Relaxed surfaces of ZnTe6Cd3Mg2Li6Br6 (Pm)

Miller indices refer to the conventional cell with roughly a = 6.2 Å, b = 4.5 Å, c = 26.1 Å, beta = 90.0°. A slab's termination, or an adsorbate's site, needn't be the most stable one. Unless it was free, the lattice is the bulk crystal's, which may come from another functional.

A (001) slab (6 Br, 3 Cd, 6 Li, 2 Mg, 6 Te and 1 Zn atoms), relaxed in r2SCAN with the first 14 atoms held:
24
Lattice="4.45 0 0 0 6.1946 0 0 0 38.4729" pbc="T T F"
Br 0 1.151 13.126
Li 2.225 2.569 13.215
Br 2.225 4.321 15.176
Li 0 5.778 15.16
Te 0 1.33 17.255
Mg 2.225 2.91 17.424
Te 2.225 4.473 19.701
Cd 0 6.192 19.733
Cd 2.225 3.072 22.144
Te 0 1.376 22.2
Te 2.225 4.713 24.427
Zn 0 6.153 24.429
Te 0 1.374 26.665
Cd 2.225 3.099 26.733
Br 2.225 4.217 7.278
Li 0 5.298 7.604
Br 0 1.092 9.169
Li 2.225 2.548 9.17
Br 2.225 4.201 11.217
Li 0 5.669 11.198
Mg 0 6.007 28.969
Te 2.225 4.446 29.207
Li 2.225 2.324 30.835
Br 0 1.238 31.15

A (010) slab (18 Br, 9 Cd, 18 Li, 6 Mg, 18 Te and 3 Zn atoms), relaxed in r2SCAN with the first 24 atoms held:
72
Lattice="6.1946 0 0 0.0092 26.0095 0 0 0 25.505" pbc="T T F"
Zn 6.153 0.001 11.64
Te 1.374 2.237 11.64
Mg 6.019 4.543 11.64
Br 1.233 6.802 11.64
Li 5.677 8.772 11.64
Br 1.137 10.758 11.64
Li 5.688 12.749 11.64
Br 1.16 14.708 11.64
Li 5.787 16.742 11.64
Te 1.339 18.837 11.64
Cd 6.201 21.315 11.64
Te 1.385 23.782 11.64
Te 4.713 0 13.865
Cd 3.099 2.305 13.865
Te 4.439 4.774 13.865
Li 2.685 6.856 13.865
Br 4.259 8.881 13.865
Li 2.589 10.832 13.865
Br 4.235 12.818 13.865
Li 2.578 14.798 13.865
Br 4.33 16.758 13.865
Mg 2.92 19.006 13.865
Te 4.482 21.283 13.865
Cd 3.081 23.727 13.865
Te 1.562 2.075 6.808
Te 1.547 23.821 6.791
Te 1.551 18.994 6.87
Br 1.289 6.595 7.388
Cd 0.407 21.38 7.517
Br 1.112 10.675 7.576
Br 1.112 14.806 7.583
Mg 0.304 4.262 7.73
Li 6.16 17.005 7.716
Zn 0.379 25.93 7.661
Li 6.068 8.613 7.906
Li 6.065 12.765 7.95
Cd 2.939 23.668 9.236
Cd 2.977 2.17 9.272
Mg 2.823 19.046 9.268
Te 4.412 4.625 9.379
Te 4.488 21.307 9.372
Te 4.69 25.937 9.44
Li 2.74 6.768 9.509
Li 2.635 14.866 9.526
Br 4.314 16.848 9.52
Br 4.222 8.795 9.58
Li 2.621 10.81 9.561
Br 4.186 12.807 9.617
Br 1.086 10.791 15.883
Li 5.714 12.783 15.945
Br 1.122 14.797 15.919
Br 1.22 6.755 15.972
Li 5.73 8.735 15.978
Li 5.849 16.836 15.997
Te 1.37 2.244 16.114
Te 1.328 18.986 16.135
Te 1.381 23.802 16.13
Zn 6.085 0.039 16.195
Mg 5.933 4.55 16.226
Cd 6.045 21.424 16.258
Li 2.956 10.851 17.553
Li 2.964 14.964 17.591
Li 3.06 6.655 17.77
Mg 3.397 19.281 17.816
Cd 3.506 2.32 17.929
Br 4.219 8.833 17.926
Br 4.216 12.921 17.935
Cd 3.483 23.729 17.929
Br 4.395 16.954 18.115
Te 4.9 26 18.535
Te 4.652 4.688 18.614
Te 4.733 21.388 18.785
